Relaxed crystal structures

HgCrF6 (R-3), relaxed in r2SCAN+rVV10:
{"group": "R-3", "cell": {"a": 5.034, "c": 14.157}, "sites": [["Hg", "3a", 0, 0, 0], ["Cr", "3b", 0, 0, 0.5], ["F", "18f", 0.3639, 0.3881, 0.0919]]}

CrZrF6 (I4/mmm), relaxed in r2SCAN+rVV10:
{"group": "I4/mmm", "cell": {"a": 5.676, "c": 8.553}, "sites": [["Cr", "2a", 0, 0, 0], ["Zr", "2b", 0, 0, 0.5], ["F", "8h", 0.2476, 0.2476, 0], ["F", "4e", 0, 0, 0.268]]}

K2NaCrF6 (Fm-3m), relaxed in r2SCAN+rVV10:
{"group": "Fm-3m", "cell": {"a": 8.181}, "sites": [["Cr", "4a", 0, 0, 0], ["Na", "4b", 0.5, 0.5, 0.5], ["K", "8c", 0.25, 0.25, 0.25], ["F", "24e", 0.2326, 0, 0]]}

K2CuCrF6 (Fm-3m), relaxed in r2SCAN+rVV10:
{"group": "Fm-3m", "cell": {"a": 8.108}, "sites": [["Cr", "4a", 0, 0, 0], ["Cu", "4b", 0.5, 0.5, 0.5], ["K", "8c", 0.25, 0.25, 0.25], ["F", "24e", 0.2376, 0, 0]]}

K3CrS2F4 (P-1), relaxed in r2SCAN+rVV10:
{"group": "P-1", "cell": {"a": 6.271, "b": 6.339, "c": 6.057, "alpha": 98.92, "beta": 106.94, "gamma": 117.21}, "sites": [["Cr", "1a", 0, 0, 0], ["K", "1g", 0, 0.5, 0.5], ["K", "2i", 0.493, 0.3433, 0.738], ["S", "2i", 0.4491, 0.0754, 0.1293], ["F", "2i", 0.1618, 0.2539, 0.3128], ["F", "2i", 0.0981, 0.2618, 0.8561]]}

K2CrS2F4 (C2/m), relaxed in r2SCAN+rVV10:
{"group": "C2/m", "cell": {"a": 11.108, "b": 5.474, "c": 10.655, "beta": 98.47}, "sites": [["Cr", "4i", -0.0169, 0, 0.225], ["S", "8j", 0.0892, 0.1802, 0.4222], ["F", "4i", 0.8315, 0, 0.2891], ["F", "4i", 0.132, 0, 0.1575], ["F", "8j", 0.9242, 0.2574, 0.1193], ["K", "4i", 0.3334, 0, 0.2979], ["K", "4i", 0.6472, 0, 0.0901]]}

Cs2CrS2F4 (C2/m), relaxed in r2SCAN+rVV10:
{"group": "C2/m", "cell": {"a": 12.188, "b": 5.862, "c": 14.421, "beta": 126.26}, "sites": [["Cr", "4i", 0.1085, 0, 0.2177], ["S", "8j", 0.2953, 0.1702, 0.3928], ["F", "4i", 1.0043, 0, 0.2764], ["F", "4i", 0.2075, 0, 0.155], ["F", "8j", 0.0017, 0.2438, 0.1232], ["Cs", "4i", 0.5007, 0, 0.3018], ["Cs", "4i", 0.7003, 0, 0.0885]]}

HgBeCrF4 (P42/mmc), relaxed in r2SCAN+rVV10:
{"group": "P4_2/mmc", "cell": {"a": 5.432, "c": 8.648}, "sites": [["Cr", "2c", 0, 0.5, 0], ["Be", "2e", 0, 0, 0.25], ["Hg", "2b", 0.5, 0.5, 0], ["F", "8o", 0, 0.241, 0.154]]}

HgBeCrF4 (P4/n), relaxed in r2SCAN+rVV10:
{"group": "P4/n", "origin": 2, "cell": {"a": 6.26, "c": 5.73}, "sites": [["Be", "2a", 0.25, 0.75, 0], ["Cr", "2c", 0.25, 0.25, 0.1541], ["Hg", "2c", 0.25, 0.25, 0.6514], ["F", "8g", 0.3001, 0.5559, 0.1577]]}

HgCr(BF4)2 (P-1), relaxed in r2SCAN+rVV10:
{"group": "P-1", "cell": {"a": 4.804, "b": 6.98, "c": 5.708, "alpha": 110.43, "beta": 91.8, "gamma": 105.29}, "sites": [["Cr", "1a", 0, 0, 0], ["Hg", "1b", 0, 0, 0.5], ["B", "2i", 0.6331, 0.3374, 0.2155], ["F", "2i", 0.3183, 0.2678, 0.1355], ["F", "2i", 0.7304, 0.1724, 0.0219], ["F", "2i", 0.6829, 0.3232, 0.4424], ["F", "2i", 0.7507, 0.5272, 0.1967]]}

CdCr(BF4)2 (P-1), relaxed in r2SCAN+rVV10:
{"group": "P-1", "cell": {"a": 4.801, "b": 6.856, "c": 5.811, "alpha": 110.78, "beta": 93.89, "gamma": 103.44}, "sites": [["Cr", "1a", 0, 0, 0], ["Cd", "1b", 0, 0, 0.5], ["B", "2i", 0.6273, 0.3407, 0.2192], ["F", "2i", 0.313, 0.2723, 0.1404], ["F", "2i", 0.7245, 0.1769, 0.0239], ["F", "2i", 0.6878, 0.3231, 0.4408], ["F", "2i", 0.7372, 0.5363, 0.2098]]}
